Relaxed point defects in La2CoO4 (P42/ncm)

Each is one defect in a periodic cell, named by the atoms that it adds and removes. Nearby atoms may have rearranged, and its site needn't be the most stable one. Unless it was free, the lattice is the bulk crystal's, which may come from another functional.

One O vacancy (Co16La32O63), relaxed in r2SCAN+U:
111
Lattice="0 -11.1454 0 -11.1454 0 0 -11.1454 -11.1454 -12.5793" pbc="T T T"
Co -19.382 -19.626 -12.578
Co -13.929 -19.502 -12.569
O -18.11 -15.324 -12.574
Co -11.147 -11.149 -12.567
O -18.062 -18.194 -12.319
O -12.517 -18.121 -12.285
O -18.16 -12.455 -12.32
O -12.559 -12.529 -12.286
La -19.566 -16.668 -10.858
La -14.011 -16.63 -10.852
La -16.655 -13.982 -10.858
La -11.066 -14.021 -10.852
La -16.62 -19.554 -10.815
La -11.04 -19.575 -10.842
La -19.602 -11.097 -10.815
La -14.036 -11.075 -10.842
O -19.739 -19.781 -10.277
O -14.187 -19.771 -10.295
O -16.471 -16.456 -10.309
O -10.856 -16.468 -10.304
O -19.751 -14.195 -10.309
O -14.22 -14.184 -10.304
O -16.483 -10.872 -10.277
O -10.89 -10.881 -10.294
O -13.67 -16.962 -8.58
O -8.095 -16.971 -8.578
O -16.981 -13.679 -8.578
O -11.407 -13.689 -8.579
O -13.677 -11.424 -8.579
O -11.4 -8.082 -8.579
O -8.11 -11.437 -8.546
O -16.966 -8.069 -8.547
La -16.792 -16.778 -8.026
La -11.213 -16.788 -8.027
La -13.863 -13.863 -8.027
La -8.285 -13.872 -8.026
La -16.801 -11.228 -8.016
La -11.223 -11.232 -8.022
La -13.853 -8.273 -8.022
La -8.274 -8.278 -8.016
O -15.324 -15.322 -6.567
O -9.752 -15.329 -6.567
O -15.32 -9.75 -6.59
O -9.756 -9.755 -6.59
Co -13.928 -16.715 -6.289
O -12.538 -15.326 -6.289
O -6.965 -15.326 -6.279
Co -11.149 -13.936 -6.289
Co -5.573 -13.93 -6.278
O -15.325 -12.538 -6.29
O -9.759 -12.546 -6.29
Co -8.365 -11.152 -6.289
Co -13.933 -11.145 -6.301
O -12.538 -9.753 -6.3
O -6.965 -9.753 -6.29
Co -16.711 -8.353 -6.29
Co -11.143 -8.361 -6.301
O -15.317 -6.959 -6.29
O -9.751 -6.967 -6.29
Co -8.358 -5.575 -6.279
O -12.542 -12.54 -6.011
O -6.968 -12.543 -5.99
O -12.534 -6.966 -6.013
O -6.963 -6.962 -5.991
La -14.001 -14.001 -4.552
La -8.444 -14.011 -4.557
La -11.085 -11.072 -4.553
La -5.491 -11.061 -4.563
La -13.991 -8.433 -4.553
La -8.44 -8.443 -4.564
La -11.075 -5.506 -4.552
La -5.487 -5.496 -4.557
O -10.9 -14.195 -4
O -5.294 -14.188 -4
O -14.186 -10.881 -4.002
O -8.648 -10.896 -4.033
O -10.89 -8.621 -4.002
O -5.282 -8.607 -4.033
O -14.176 -5.313 -4
O -8.636 -5.32 -4.001
O -11.406 -11.392 -2.272
O -5.847 -11.38 -2.302
O -8.082 -8.125 -2.302
O -2.522 -8.113 -2.27
O -11.396 -5.862 -2.275
O -5.837 -5.828 -2.283
O -8.093 -2.532 -2.284
O -2.533 -2.498 -2.277
La -8.31 -11.244 -1.764
La -5.621 -8.262 -1.764
La -2.736 -11.209 -1.722
La -11.194 -8.297 -1.722
La -8.288 -5.678 -1.738
La -2.697 -5.653 -1.727
La -11.233 -2.708 -1.727
La -5.643 -2.682 -1.737
O -9.668 -9.803 -0.259
O -4.261 -9.705 -0.259
O -9.742 -4.203 -0.293
O -4.188 -4.159 -0.294
Co -5.693 -11.025 0.001
O -1.392 -9.753 -0.004
O -9.712 -7.007 0
O -4.139 -6.927 0
Co -11.126 -5.592 0
Co -5.569 -5.571 -0.012
O -1.392 -4.179 0
Co -8.362 -2.789 -0.011
Co -2.805 -2.768 0
O -9.792 -1.434 0
O -4.218 -1.355 0
